Relaxed structures: amorphous SiO2/HfO2 with an oxide layer of 75% Ga and 25% B

Each slab has the added oxide between SiO2 below and HfO2 above. Learned potentials melted, quenched and relaxed it. DFT then relaxed only its middle, for up to 12 steps.

A slab (B2Ga6Hf24O108Si24), relaxed in r2SCAN:
164
Lattice="10.5 0 0 0 10.5 0 0 0 29" pbc="T T F"
O 7.371 4.934 5.514
O 4.651 5.591 5.486
O 2.756 3.813 5.722
O 6.246 7.569 5.7
O 1.428 1.684 5.761
O 9.384 2.866 5.755
O 9.777 0.232 6.025
Si 6.162 5.963 6.003
O 4.251 1.66 6.188
Si 10.389 1.69 6.329
Si 8.045 3.649 6.342
Si 3.29 5.213 6.304
O 2.093 6.323 6.316
O 6.211 10.37 6.326
Si 2.782 2.344 6.41
O 6.855 2.518 6.365
O 8.3 8.687 6.474
Si 6.706 8.83 6.646
O 0.492 8.458 6.664
Si 5.757 1.38 6.801
Si 9.676 9.382 6.909
Si 1.117 7.121 7.355
O 6.214 5.723 7.608
O 8.59 4.231 7.782
O 3.717 4.89 7.834
O 10.267 6.33 7.841
O 10.495 1.789 7.961
O 2.528 2.356 8.028
O 6.161 8.542 8.143
O 5.701 1.542 8.414
O 9.468 9.701 8.48
O 0.676 4.146 8.646
Si 9.78 4.975 8.607
Si 5.046 5.304 8.64
O 2.06 7.514 8.626
Si 1.121 2.605 8.802
O 3.843 9.141 9.331
Si 5.221 8.293 9.4
O 5.395 3.991 9.509
O 4.904 6.674 9.555
Si 5.339 2.381 9.743
Si 2.454 8.47 9.856
O 1.237 9.546 9.937
Si 10.119 9.39 9.955
O 9.221 5.341 10.081
O 3.919 1.852 10.284
O 1.286 2.126 10.318
O 9.775 7.874 10.421
O 6.012 8.934 10.655
O 6.403 2.056 10.907
Si 9.056 6.592 11.105
O 9.548 10.4 11.086
Si 2.618 1.878 11.204
O 2.746 7.682 11.223
O 7.499 6.963 11.361
Si 6.741 8.273 11.92
O 2.437 0.538 12.063
O 2.744 3.039 12.275
Si 6.864 2.368 12.413
Si 8.839 0.033 12.531
Ga 3.766 6.945 12.484
O 8.174 1.489 12.646
O 4.356 5.179 12.569
O 9.594 6.263 12.575
O 7.737 9.328 12.652
O 7.016 3.93 12.78
O 5.525 7.841 12.928
O 1.827 5.271 13.068
Si 3.091 4.305 13.169
Si 2.527 10.411 13.525
O 5.74 1.998 13.586
O 1.618 9.116 13.574
Ga 0.234 5.63 13.713
O 9.847 0.055 13.791
O 4.079 10.191 13.965
O 3.344 7.264 14.235
Hf 5.719 4.163 14.279
O 3.714 3.803 14.578
O 1.759 0.879 14.753
Ga 5.356 0.782 14.928
Hf 4.986 8.32 14.92
O 5.796 6.087 15.117
Ga 1.845 8.207 15.134
Si 0.122 0.354 15.169
O 10.468 4.617 15.316
O 0.681 6.772 15.256
O 6.278 9.784 15.428
O 6.702 3.484 15.825
O 10.08 1.659 15.968
O 0.283 9.443 15.97
B 0.545 5.663 16.055
O 3.335 8.845 16.074
Ga 2.725 1.648 16.331
O 4.499 1.572 16.32
B 5.649 6.25 16.45
O 5.59 7.559 16.852
Hf 10.401 3.307 17.087
O 1.795 2.869 17.314
O 0.86 5.409 17.331
O 5.426 5.286 17.402
O 8.557 7.43 17.449
O 2.041 0.346 17.57
O 8.683 4.461 17.719
Ga 10.098 8.603 17.662
Hf 6.86 3.759 17.756
O 1.405 7.995 17.803
O 8.696 9.956 17.759
Hf 6.944 8.848 17.966
Hf 3.11 9.127 18.038
O 5.095 9.845 18.001
O 6.873 1.982 18.621
O 10.191 2.242 18.798
Hf 8.674 6.167 19.131
O 3.487 7.481 19.123
Hf 8.798 0.799 19.237
Hf 5.109 0.952 19.214
Hf 1.743 1.417 19.233
O 3.601 2.195 19.192
Hf 1.45 6.368 19.187
Hf 4.966 6.165 19.302
O 6.762 7.39 19.29
O 10.186 7.496 19.383
O 6.783 4.841 19.605
O 10.419 5.032 19.712
O 3.324 5.059 19.689
O 6.977 10.168 19.688
O 3.248 10.279 19.747
O 0.003 10.371 19.702
O 1.63 0.903 21.327
O 5.125 0.901 21.321
O 8.633 0.904 21.319
O 1.63 6.151 21.324
O 5.128 6.152 21.323
O 8.631 6.155 21.321
O 1.629 3.629 21.517
O 5.125 3.631 21.512
O 8.627 3.632 21.514
O 1.631 8.878 21.515
O 5.127 8.88 21.519
O 8.63 8.884 21.515
Hf 3.377 4.75 21.808
Hf 6.877 4.749 21.807
Hf 10.377 4.749 21.807
Hf 3.378 9.999 21.812
Hf 6.878 9.998 21.806
Hf 10.381 10 21.808
Hf 1.628 2.165 22.909
Hf 5.126 2.164 22.902
Hf 8.628 2.163 22.902
Hf 1.628 7.414 22.907
Hf 5.128 7.413 22.907
Hf 8.629 7.416 22.903
O 3.379 0.876 23.281
O 6.879 0.874 23.272
O 10.378 0.875 23.279
O 3.378 3.317 23.335
O 6.875 3.314 23.328
O 10.376 3.316 23.332
O 3.378 6.124 23.279
O 6.88 6.125 23.275
O 10.379 6.126 23.275
O 3.377 8.566 23.339
O 6.878 8.565 23.332
O 10.379 8.567 23.333

A slab (B2Ga6Hf24O108Si24), relaxed in r2SCAN:
164
Lattice="10.5 0 0 0 10.5 0 0 0 29" pbc="T T F"
O 0.847 8.879 5.3
O 0.932 1.259 5.516
O 0.265 6.257 5.627
O 2.784 7.264 5.643
Si 1.23 7.497 6.07
O 1.045 3.868 6.221
Si 0.783 10.255 6.151
O 8.918 4.305 6.289
O 5.348 8.243 6.253
O 4.71 5.647 6.38
Si 10.377 4.962 6.534
Si 4.135 7.156 6.499
Si 1.398 2.364 6.645
O 9.794 10.191 6.748
O 8.168 1.87 6.871
O 2.973 2.084 6.946
O 4.761 0.127 7.037
O 6.418 3.913 7.067
Si 7.937 3.423 7.244
O 2.071 10.156 7.17
Si 5.804 9.42 7.321
O 7.31 9.97 7.252
Si 8.584 0.428 7.495
Si 3.33 0.616 7.576
Si 5.347 4.935 7.696
O 1.03 7.616 7.7
O 0.608 2.029 8.026
O 10.328 5.417 8.096
O 3.703 7.353 8.058
O 4.253 4.157 8.605
O 5.888 6.121 8.718
O 8.192 3.64 8.818
O 5.713 8.797 8.824
Si 0.256 6.779 8.865
O 9.165 0.664 9.016
Si 4.938 7.411 9.115
O 3.46 0.611 9.183
Si 10.491 1.476 9.409
O 9.666 7.715 9.672
O 1.351 6.434 10.006
O 0.991 0.426 10.113
Si 4.001 3.652 10.157
Si 2.537 10.483 10.297
O 10.04 2.635 10.421
O 2.514 3.059 10.444
Si 8.658 3.511 10.39
O 2.516 8.857 10.354
O 5.059 2.47 10.556
O 4.676 7.389 10.678
Si 1.841 7.547 11.037
O 4.286 4.906 11.146
O 9.063 4.856 11.189
Si 9.453 8.213 11.231
O 7.48 2.865 11.253
O 8.769 9.636 11.489
Si 6.133 2.111 11.72
O 2.994 0.471 11.768
O 6.519 0.524 11.821
O 0.565 8.318 11.821
Si 4.248 6.348 11.854
Ga 2.276 2.323 12.107
O 8.701 7.148 12.121
O 2.707 6.868 12.178
Si 8.828 5.6 12.636
Si 7.806 10.41 12.604
O 1.009 1.245 12.937
Hf 1.699 9.806 13.051
O 5.548 2.556 13.158
O 5.086 6.538 13.157
O 8.598 1.151 13.252
O 3.048 3.44 13.264
O 7.462 5.212 13.386
O 10.008 5.473 13.73
O 7.451 9.385 13.79
Si 4.367 3.152 14.129
O 3.112 9.245 14.112
Ga 10.104 1.052 14.153
O 0.224 9.74 14.44
Hf 6.178 5.899 14.703
O 4.989 4.381 14.96
O 8.518 7.457 15.24
O 3.903 2.082 15.266
O 5.966 7.941 15.324
Si 7.447 8.676 15.255
O 0.302 1.87 15.549
O 5.319 0.241 15.744
O 9.143 3.624 15.747
Hf 9.591 5.806 15.693
B 10.444 3.148 15.804
Hf 4.133 8.9 15.831
B 4.647 1.358 16.116
O 0.865 4.114 16.134
Ga 0.665 9.008 16.105
O 0.72 7.167 16.174
O 7.436 5.323 16.313
O 3.57 7.108 16.259
O 7.629 9.629 16.533
O 2.219 9.946 16.642
Ga 7.74 3.696 17.07
Ga 2.166 6.859 17.358
O 4.814 1.672 17.467
O 7.478 1.954 17.549
O 10.281 9.573 17.624
O 4.929 9.223 17.739
Hf 6.423 0.183 17.756
O 9.982 5.472 17.753
O 10.286 2.19 17.994
Hf 1.185 0.588 18.169
Hf 0.965 3.991 18.199
O 2.287 2.457 18.334
O 2.508 5.338 18.45
O 2.276 8.069 18.709
O 7.941 7.473 18.925
O 7.991 3.955 18.953
O 7.895 0.11 19.218
Hf 3.962 1.963 19.318
Hf 8.826 1.991 19.294
Hf 9.2 8.97 19.273
O 2.688 0.257 19.428
Hf 8.905 5.816 19.385
Hf 3.814 8.987 19.365
Ga 3.988 5.546 19.57
O 4.739 3.851 19.743
O 5.23 0.385 19.769
O 10.393 0.369 19.821
O 4.807 7.18 19.803
O 10.418 3.942 19.897
O 10.285 7.317 19.893
O 3.862 2.081 21.467
O 9.109 2.079 21.463
O 3.857 5.573 21.469
O 9.106 5.573 21.471
O 3.86 9.072 21.47
O 9.109 9.07 21.469
O 1.135 2.075 21.664
O 6.386 2.074 21.659
O 1.132 5.574 21.672
O 6.383 5.573 21.666
O 1.135 9.072 21.667
O 6.385 9.073 21.664
Hf 0.023 0.324 21.95
Hf 5.272 0.324 21.953
Hf 0.019 3.824 21.956
Hf 5.269 3.823 21.952
Hf 0.02 7.323 21.959
Hf 5.269 7.321 21.953
Hf 7.857 2.074 23.047
Hf 2.607 2.074 23.051
Hf 2.606 5.572 23.056
Hf 7.855 5.572 23.054
Hf 2.606 9.072 23.054
Hf 7.855 9.072 23.052
O 3.9 0.326 23.422
O 9.148 0.326 23.418
O 3.898 3.823 23.425
O 9.148 3.822 23.427
O 3.897 7.323 23.424
O 9.147 7.323 23.429
O 1.46 0.325 23.477
O 6.709 0.325 23.477
O 1.457 3.822 23.483
O 6.707 3.822 23.477
O 1.457 7.325 23.487
O 6.707 7.324 23.48
